Relaxed crystal structures

Li4CoAl3O8 (R-3m), relaxed in r2SCAN:
{"group": "R-3m", "cell": {"a": 5.591, "c": 14.144}, "sites": [["Li", "3a", 0, 0, 0], ["Li", "9e", 0.5, 0, 0], ["Co", "3b", 0, 0, 0.5], ["Al", "9d", 0.5, 0, 0.5], ["O", "6c", 0, 0, 0.239], ["O", "18h", 0.1646, 0.8354, 0.0945]]}

Co3AlO6 (C2/m), relaxed in r2SCAN:
{"group": "C2/m", "cell": {"a": 4.827, "b": 8.291, "c": 4.792, "beta": 109.9}, "sites": [["Co", "4g", 0, 0.1699, 0], ["Co", "2b", 0, 0.5, 0], ["Al", "2c", 0, 0, 0.5], ["O", "4i", 0.2225, 0, 0.226], ["O", "8j", 0.2559, 0.3437, 0.2313]]}

LiCo4AlO8 (F-43m), relaxed in r2SCAN:
{"group": "F-43m", "cell": {"a": 7.932}, "sites": [["Li", "4a", 0, 0, 0], ["Al", "4c", 0.25, 0.25, 0.25], ["Co", "16e", 0.6274, 0.6274, 0.6274], ["O", "16e", 0.3811, 0.3811, 0.3811], ["O", "16e", 0.8616, 0.8616, 0.8616]]}

Al2O3 (Pbcn), relaxed in PBEsol:
{"group": "Pbcn", "cell": {"a": 7.029, "b": 4.812, "c": 4.95}, "sites": [["Al", "8d", 0.1097, 0.7522, 0.0311], ["O", "8d", 0.8461, 0.6073, 0.1022], ["O", "4c", 0, 0.0496, 0.25]]}
